Relaxed surfaces of Rh3O6Cs (Cm)

Miller indices refer to the conventional cell with roughly a = 5.3 Å, b = 9.2 Å, c = 7.2 Å, beta = 104.2°. A slab's termination, or an adsorbate's site, needn't be the most stable one. Unless it was free, the lattice is the bulk crystal's, which may come from another functional.

A (001) slab (4 Cs, 24 O and 12 Rh atoms), relaxed in r2SCAN with the first 14 atoms held:
40
Lattice="5.2881 0 0 0 9.1866 0 0 0 30.3873" pbc="T T F"
O 1.777 0 12.692
O 4.403 1.538 12.693
O 1.759 3.056 12.693
O 4.421 4.593 12.692
O 1.759 6.131 12.693
O 4.403 7.649 12.693
Cs 3.528 0 15.194
Cs 0.884 4.593 15.194
O 1.788 0 17.785
O 4.422 1.525 17.766
O 1.778 3.068 17.766
O 4.432 4.593 17.785
O 1.778 6.119 17.766
O 4.422 7.661 17.766
Cs 0.028 0 8.493
O 3.539 0 10.753
O 0.878 1.518 10.755
O 3.52 3.06 10.78
O 0.879 4.593 10.802
O 3.52 6.126 10.78
O 0.878 7.668 10.755
Rh 2.646 1.535 11.728
Rh 5.285 3.061 11.718
Rh 2.645 4.593 11.718
Rh 5.285 6.126 11.718
Rh 2.646 7.651 11.728
Rh 0.005 0 11.776
Rh 0.903 1.531 18.736
Rh 3.542 3.055 18.715
Rh 0.903 4.593 18.734
Rh 3.542 6.132 18.715
Rh 0.903 7.655 18.736
Rh 3.552 0 18.768
O 0.04 0 19.672
O 2.664 1.544 19.677
O 0.017 3.056 19.708
O 2.665 4.593 19.71
O 0.017 6.13 19.708
O 2.664 7.643 19.677
Cs 4.416 4.593 21.907

A (001) slab (4 Cs, 24 O and 12 Rh atoms), relaxed in r2SCAN with the first 14 atoms held:
40
Lattice="5.2881 0 0 0 9.1866 0 0 0 27.8152" pbc="T T F"
Cs 1.785 0 12.621
Cs 4.429 4.593 12.621
O 0.045 0 15.213
O 2.679 1.525 15.194
O 0.035 3.068 15.194
O 2.689 4.593 15.213
O 0.035 6.119 15.194
O 2.679 7.661 15.194
Rh 1.807 0 16.179
Rh 4.445 1.535 16.153
Rh 1.801 3.059 16.153
Rh 4.451 4.593 16.179
Rh 1.801 6.128 16.153
Rh 4.445 7.652 16.153
O 4.423 1.532 8.238
O 1.779 3.061 8.238
O 1.779 6.125 8.238
O 4.423 7.655 8.238
O 1.778 0 8.255
O 4.422 4.593 8.255
Rh 3.548 0 9.148
Rh 0.899 1.534 9.149
Rh 3.543 3.059 9.149
Rh 0.904 4.593 9.148
Rh 3.543 6.127 9.149
Rh 0.899 7.652 9.149
O 0.021 0 10.13
O 2.666 1.53 10.13
O 0.022 3.063 10.13
O 2.665 4.593 10.13
O 0.022 6.123 10.13
O 2.666 7.656 10.13
O 3.567 0 17.164
O 0.924 1.549 17.165
O 3.568 3.045 17.165
O 0.923 4.593 17.164
O 3.568 6.142 17.165
O 0.924 7.638 17.165
Cs 0.045 0 19.235
Cs 2.689 4.593 19.235

A (001) slab (4 Cs, 24 O and 12 Rh atoms), relaxed in RPBE with the first 21 atoms held:
40
Lattice="5.3975 0 0 0 9.3436 0 0 0 30.8954" pbc="T T F"
Cs 3.597 0 7.303
O 1.796 0 9.615
O 4.484 1.551 9.61
O 4.484 7.793 9.61
O 1.784 3.118 9.662
O 4.489 4.672 9.683
O 1.784 6.226 9.662
Rh 3.591 0 10.621
Rh 0.885 1.562 10.597
Rh 3.584 3.11 10.597
Rh 0.892 4.672 10.621
Rh 3.584 6.234 10.597
Rh 0.885 7.782 10.597
O 0 0 11.569
O 2.68 1.562 11.57
O 5.379 3.11 11.57
O 2.699 4.672 11.569
O 5.379 6.233 11.57
O 2.68 7.782 11.57
Cs 1.768 0 14.198
Cs 4.467 4.672 14.198
O 5.393 0 16.923
O 2.685 1.543 16.892
O 5.374 3.112 16.892
O 2.687 4.672 16.88
O 5.374 6.232 16.892
O 2.685 7.801 16.892
Rh 1.781 3.108 17.835
Rh 1.781 6.236 17.835
Rh 1.798 0 17.907
Rh 4.482 1.554 17.874
Rh 4.477 4.672 17.852
Rh 4.482 7.79 17.874
O 3.603 0 18.83
O 0.885 1.574 18.806
O 3.574 3.115 18.84
O 0.881 4.672 18.827
O 3.574 6.228 18.84
O 0.885 7.769 18.806
Cs 2.658 4.672 21.087

A (001) slab (4 Cs, 24 O and 12 Rh atoms), relaxed in RPBE with the first 21 atoms held:
40
Lattice="5.3975 0 0 0 9.3436 0 0 0 30.8954" pbc="T T F"
Cs 2.681 4.672 7.295
O 3.568 3.108 9.546
O 0.877 4.672 9.538
O 3.568 6.236 9.546
O 3.588 0 9.602
O 0.87 1.566 9.596
O 0.87 7.778 9.596
Rh 1.779 0 10.517
Rh 4.471 1.562 10.541
Rh 1.772 3.11 10.541
Rh 4.478 4.672 10.517
Rh 1.772 6.234 10.541
Rh 4.471 7.782 10.541
O 5.38 0 11.482
O 2.671 1.551 11.504
O 5.369 3.121 11.504
O 2.681 4.672 11.482
O 5.369 6.223 11.504
O 2.671 7.792 11.504
Cs 1.768 0 14.198
Cs 4.467 4.672 14.198
O 5.394 0 16.803
O 2.67 1.576 16.804
O 5.37 3.121 16.843
O 5.37 6.222 16.843
O 2.67 7.768 16.804
O 2.673 4.672 16.851
Rh 3.583 0 17.723
Rh 0.881 1.562 17.786
Rh 3.568 3.114 17.814
Rh 0.87 4.672 17.831
Rh 3.568 6.23 17.814
Rh 0.881 7.782 17.786
O 4.463 4.672 18.75
O 1.798 0 18.752
O 4.476 1.535 18.76
O 1.77 3.103 18.756
O 1.77 6.241 18.756
O 4.476 7.808 18.76
Cs 3.569 0 21.066

A (001) slab with O added as an adsorbate (8 Cs, 49 O and 24 Rh atoms), relaxed in RPBE with the first 42 atoms held:
81
Lattice="5.3975 9.3436 0 -5.3975 9.3436 0 0 0 30.8954" pbc="T T F"
Cs 2.681 4.672 7.295
Cs 2.681 14.015 7.295
O 0.877 4.672 9.538
O -1.829 6.236 9.546
O 3.568 6.236 9.546
O -1.829 12.451 9.546
O 3.568 12.451 9.546
O 0.877 14.015 9.538
O 0.87 1.566 9.596
O 0.87 7.778 9.596
O -1.81 9.344 9.602
O 3.588 9.344 9.602
O 0.87 10.909 9.596
O 0.87 17.121 9.596
Rh 1.772 3.11 10.541
Rh -0.92 4.672 10.517
Rh 1.772 6.234 10.541
Rh -0.927 7.782 10.541
Rh 4.471 7.782 10.541
Rh -3.619 9.344 10.517
Rh 1.779 9.344 10.517
Rh -0.927 10.906 10.541
Rh 4.471 10.906 10.541
Rh 1.772 12.453 10.541
Rh -0.92 14.015 10.517
Rh 1.772 15.577 10.541
O -0.028 3.121 11.504
O 2.681 4.672 11.482
O -0.028 6.223 11.504
O -2.727 7.792 11.504
O 2.671 7.792 11.504
O -0.018 9.344 11.482
O 5.38 9.344 11.482
O -2.727 10.895 11.504
O 2.671 10.895 11.504
O -0.028 12.464 11.504
O 2.681 14.015 11.482
O -0.028 15.567 11.504
Cs -0.931 4.672 14.198
Cs -3.629 9.344 14.198
Cs 1.768 9.344 14.198
Cs -0.931 14.015 14.198
O -0.092 3.103 16.761
O 2.604 4.672 16.792
O -0.092 6.24 16.761
O -2.815 7.785 16.815
O 2.644 7.782 16.783
O 5.302 9.276 16.797
O -0.096 9.411 16.797
O -2.754 10.906 16.783
O 2.583 10.902 16.815
O 2.633 14.015 16.756
O -0.074 12.554 17.085
O -0.074 15.477 17.085
Rh 0.796 1.528 17.719
Rh 0.786 4.672 17.739
Rh 0.796 7.816 17.719
Rh -1.874 6.245 17.771
Rh 3.444 6.218 17.82
Rh 3.51 9.334 17.765
Rh -1.887 9.353 17.765
Rh 3.523 12.442 17.771
Rh -1.953 12.469 17.82
Rh 0.82 10.914 17.861
Rh 0.82 17.116 17.861
Rh 0.973 14.015 18.015
O 1.622 3.078 18.72
O -0.974 4.672 18.661
O 1.622 6.265 18.72
O -0.967 7.803 18.703
O 4.431 10.884 18.703
O -3.545 6.286 18.843
O 4.372 7.798 18.799
O 1.711 9.323 18.757
O -3.687 9.364 18.757
O -1.025 10.889 18.799
O 1.852 12.401 18.843
O -1.562 14.015 19.139
O -0.217 14.015 19.586
Cs 2.578 7.725 21.047
Cs -2.819 10.963 21.047

A (001) slab with O2H added as an adsorbate (8 Cs, 1 H, 50 O and 24 Rh atoms), relaxed in RPBE with the first 42 atoms held:
83
Lattice="5.3975 9.3436 0 -5.3975 9.3436 0 0 0 30.8954" pbc="T T F"
Cs 2.681 4.672 7.295
Cs 2.681 14.015 7.295
O 0.877 4.672 9.538
O -1.829 6.236 9.546
O 3.568 6.236 9.546
O -1.829 12.451 9.546
O 3.568 12.451 9.546
O 0.877 14.015 9.538
O 0.87 1.566 9.596
O 0.87 7.778 9.596
O -1.81 9.344 9.602
O 3.588 9.344 9.602
O 0.87 10.909 9.596
O 0.87 17.121 9.596
Rh 1.772 3.11 10.541
Rh -0.92 4.672 10.517
Rh 1.772 6.234 10.541
Rh -0.927 7.782 10.541
Rh 4.471 7.782 10.541
Rh -3.619 9.344 10.517
Rh 1.779 9.344 10.517
Rh -0.927 10.906 10.541
Rh 4.471 10.906 10.541
Rh 1.772 12.453 10.541
Rh -0.92 14.015 10.517
Rh 1.772 15.577 10.541
O -0.028 3.121 11.504
O 2.681 4.672 11.482
O -0.028 6.223 11.504
O -2.727 7.792 11.504
O 2.671 7.792 11.504
O -0.018 9.344 11.482
O 5.38 9.344 11.482
O -2.727 10.895 11.504
O 2.671 10.895 11.504
O -0.028 12.464 11.504
O 2.681 14.015 11.482
O -0.028 15.567 11.504
Cs -0.931 4.672 14.198
Cs -3.629 9.344 14.198
Cs 1.768 9.344 14.198
Cs -0.931 14.015 14.198
O -0.03 3.119 16.825
O -2.729 7.773 16.797
O 2.664 7.769 16.81
O -0.011 9.337 16.798
O 5.382 9.342 16.822
O -2.727 10.91 16.807
O 2.666 10.906 16.805
O 2.667 14.015 16.828
O -0.037 15.56 16.821
O 2.669 4.669 16.852
O -0.027 6.214 16.858
O -0.042 12.456 16.855
Rh -1.816 9.337 17.747
Rh 0.879 1.563 17.784
Rh 0.87 4.658 17.831
Rh -1.84 6.231 17.808
Rh 3.569 6.231 17.816
Rh 0.875 7.785 17.8
Rh 3.569 9.337 17.753
Rh 0.877 10.891 17.793
Rh -1.842 12.449 17.82
Rh 3.564 12.457 17.799
Rh 0.869 14.016 17.818
Rh 0.875 17.116 17.782
O -0.941 4.672 18.725
O 1.766 6.232 18.731
O -3.611 9.335 18.708
O -0.925 10.88 18.747
O 4.47 10.886 18.73
O 1.768 12.446 18.729
O -0.934 14.009 18.726
O 1.761 3.095 18.816
O -0.931 7.797 18.752
O 4.476 7.802 18.756
O 1.791 9.341 18.761
O 1.765 15.578 18.758
H -3.653 12.129 20.803
Cs 4.204 9.516 21.344
Cs -1.565 9.415 21.365
O -3.38 11.943 21.739
O -4.097 10.763 22.099

A (001) slab (8 Cs, 48 O and 24 Rh atoms), relaxed in RPBE with the first 42 atoms held:
80
Lattice="5.3975 9.3436 0 -5.3975 9.3436 0 0 0 30.8954" pbc="T T F"
Cs 2.681 4.672 7.295
Cs 2.681 14.015 7.295
O 0.877 4.672 9.538
O -1.829 6.236 9.546
O 3.568 6.236 9.546
O -1.829 12.451 9.546
O 3.568 12.451 9.546
O 0.877 14.015 9.538
O 0.87 1.566 9.596
O 0.87 7.778 9.596
O -1.81 9.344 9.602
O 3.588 9.344 9.602
O 0.87 10.909 9.596
O 0.87 17.121 9.596
Rh 1.772 3.11 10.541
Rh -0.92 4.672 10.517
Rh 1.772 6.234 10.541
Rh -0.927 7.782 10.541
Rh 4.471 7.782 10.541
Rh -3.619 9.344 10.517
Rh 1.779 9.344 10.517
Rh -0.927 10.906 10.541
Rh 4.471 10.906 10.541
Rh 1.772 12.453 10.541
Rh -0.92 14.015 10.517
Rh 1.772 15.577 10.541
O -0.028 3.121 11.504
O 2.681 4.672 11.482
O -0.028 6.223 11.504
O -2.727 7.792 11.504
O 2.671 7.792 11.504
O -0.018 9.344 11.482
O 5.38 9.344 11.482
O -2.727 10.895 11.504
O 2.671 10.895 11.504
O -0.028 12.464 11.504
O 2.681 14.015 11.482
O -0.028 15.567 11.504
Cs -0.931 4.672 14.198
Cs -3.629 9.344 14.198
Cs 1.768 9.344 14.198
Cs -0.931 14.015 14.198
O -0.051 3.123 16.841
O 2.651 4.673 16.85
O -2.75 7.77 16.803
O 2.647 7.77 16.806
O -0.025 9.345 16.8
O 5.372 9.345 16.811
O -2.75 10.92 16.804
O 2.647 10.921 16.804
O -0.051 15.567 16.841
O -0.05 6.224 16.852
O -0.05 12.466 16.851
O 2.651 14.017 16.851
Rh -1.836 9.345 17.724
Rh 3.56 9.345 17.726
Rh 0.86 1.565 17.787
Rh 0.849 4.671 17.833
Rh -1.854 6.232 17.816
Rh 3.546 6.231 17.815
Rh 0.859 7.786 17.789
Rh 0.859 10.905 17.788
Rh -1.855 12.458 17.815
Rh 3.546 12.458 17.815
Rh 0.849 14.019 17.833
Rh 0.86 17.125 17.787
O -0.957 4.674 18.748
O -3.623 9.345 18.749
O -0.957 14.016 18.749
O 1.748 3.104 18.767
O 1.748 6.242 18.755
O -0.945 7.81 18.762
O 4.454 7.809 18.761
O 1.775 9.345 18.761
O -0.945 10.881 18.76
O 4.454 10.881 18.763
O 1.748 12.448 18.754
O 1.748 15.586 18.767
Cs 3.557 9.343 21.069
Cs -1.849 9.351 21.066

A (001) slab with O2H added as an adsorbate (8 Cs, 1 H, 50 O and 24 Rh atoms), relaxed in RPBE with the first 42 atoms held:
83
Lattice="5.3975 9.3436 0 -5.3975 9.3436 0 0 0 30.8954" pbc="T T F"
Cs 2.681 4.672 7.295
Cs 2.681 14.015 7.295
O 0.877 4.672 9.538
O -1.829 6.236 9.546
O 3.568 6.236 9.546
O -1.829 12.451 9.546
O 3.568 12.451 9.546
O 0.877 14.015 9.538
O 0.87 1.566 9.596
O 0.87 7.778 9.596
O -1.81 9.344 9.602
O 3.588 9.344 9.602
O 0.87 10.909 9.596
O 0.87 17.121 9.596
Rh 1.772 3.11 10.541
Rh -0.92 4.672 10.517
Rh 1.772 6.234 10.541
Rh -0.927 7.782 10.541
Rh 4.471 7.782 10.541
Rh -3.619 9.344 10.517
Rh 1.779 9.344 10.517
Rh -0.927 10.906 10.541
Rh 4.471 10.906 10.541
Rh 1.772 12.453 10.541
Rh -0.92 14.015 10.517
Rh 1.772 15.577 10.541
O -0.028 3.121 11.504
O 2.681 4.672 11.482
O -0.028 6.223 11.504
O -2.727 7.792 11.504
O 2.671 7.792 11.504
O -0.018 9.344 11.482
O 5.38 9.344 11.482
O -2.727 10.895 11.504
O 2.671 10.895 11.504
O -0.028 12.464 11.504
O 2.681 14.015 11.482
O -0.028 15.567 11.504
Cs -0.931 4.672 14.198
Cs -3.629 9.344 14.198
Cs 1.768 9.344 14.198
Cs -0.931 14.015 14.198
O -0.053 3.109 16.813
O 2.657 4.667 16.81
O -0.053 6.227 16.813
O 2.658 7.789 16.799
O 5.357 9.326 16.823
O -0.041 9.354 16.822
O -2.739 10.889 16.801
O -0.022 12.454 16.826
O 2.665 14.012 16.842
O -0.022 15.569 16.824
O -2.741 7.78 16.869
O 2.656 10.899 16.867
Rh 0.857 1.547 17.777
Rh 0.849 4.668 17.773
Rh -1.831 6.219 17.828
Rh 3.562 6.229 17.765
Rh 0.856 7.789 17.775
Rh 3.563 9.325 17.801
Rh -1.834 9.353 17.804
Rh 0.854 10.9 17.822
Rh -1.836 12.449 17.767
Rh 3.566 12.46 17.827
Rh 0.867 14.012 17.82
Rh 0.854 17.122 17.823
O 1.758 3.115 18.717
O 1.758 6.222 18.715
O -0.93 7.794 18.73
O 4.466 10.885 18.725
O 1.761 12.451 18.741
O -0.957 14.012 18.714
O 1.762 15.572 18.743
O -0.915 4.667 18.794
O 4.446 7.767 18.788
O 1.762 9.328 18.758
O -3.636 9.351 18.756
O -0.951 10.912 18.787
H -0.064 4.47 21.071
Cs 2.562 7.347 21.313
Cs -2.856 11.353 21.354
O 0.23 4.074 21.923
O 1.479 4.718 22.201

A (001) slab (8 Cs, 48 O and 24 Rh atoms), relaxed in RPBE with the first 42 atoms held:
80
Lattice="5.3975 9.3436 0 -5.3975 9.3436 0 0 0 30.8954" pbc="T T F"
Cs 2.681 4.672 7.295
Cs 2.681 14.015 7.295
O 0.877 4.672 9.538
O -1.829 6.236 9.546
O 3.568 6.236 9.546
O -1.829 12.451 9.546
O 3.568 12.451 9.546
O 0.877 14.015 9.538
O 0.87 1.566 9.596
O 0.87 7.778 9.596
O -1.81 9.344 9.602
O 3.588 9.344 9.602
O 0.87 10.909 9.596
O 0.87 17.121 9.596
Rh 1.772 3.11 10.541
Rh -0.92 4.672 10.517
Rh 1.772 6.234 10.541
Rh -0.927 7.782 10.541
Rh 4.471 7.782 10.541
Rh -3.619 9.344 10.517
Rh 1.779 9.344 10.517
Rh -0.927 10.906 10.541
Rh 4.471 10.906 10.541
Rh 1.772 12.453 10.541
Rh -0.92 14.015 10.517
Rh 1.772 15.577 10.541
O -0.028 3.121 11.504
O 2.681 4.672 11.482
O -0.028 6.223 11.504
O -2.727 7.792 11.504
O 2.671 7.792 11.504
O -0.018 9.344 11.482
O 5.38 9.344 11.482
O -2.727 10.895 11.504
O 2.671 10.895 11.504
O -0.028 12.464 11.504
O 2.681 14.015 11.482
O -0.028 15.567 11.504
Cs -0.931 4.672 14.198
Cs -3.629 9.344 14.198
Cs 1.768 9.344 14.198
Cs -0.931 14.015 14.198
O -0.013 3.118 16.84
O 2.68 4.666 16.82
O -0.013 6.215 16.84
O -2.709 7.772 16.829
O 2.692 7.782 16.831
O 0 9.346 16.823
O -2.706 10.894 16.831
O 2.689 10.904 16.829
O -0.001 12.457 16.836
O -0.001 15.563 16.837
O 0 18.674 16.823
O 2.695 14.01 16.86
Rh 0.887 1.55 17.784
Rh 0.888 4.666 17.813
Rh -1.808 6.229 17.832
Rh 3.588 6.218 17.784
Rh 0.887 7.782 17.784
Rh -1.797 9.332 17.78
Rh 3.6 9.344 17.78
Rh 0.896 10.906 17.806
Rh 3.59 12.447 17.832
Rh -1.809 12.458 17.784
Rh 0.894 14.01 17.83
Rh 0.896 17.114 17.806
O -0.903 4.666 18.744
O 1.79 3.104 18.78
O 1.79 6.229 18.781
O -0.897 7.796 18.763
O 4.49 7.778 18.769
O -3.599 9.336 18.764
O 1.798 9.34 18.764
O -0.908 10.898 18.769
O 4.5 10.88 18.764
O 1.789 12.448 18.759
O -0.922 14.01 18.751
O 1.789 15.572 18.759
Cs 2.697 7.796 21.03
Cs -2.701 10.881 21.03
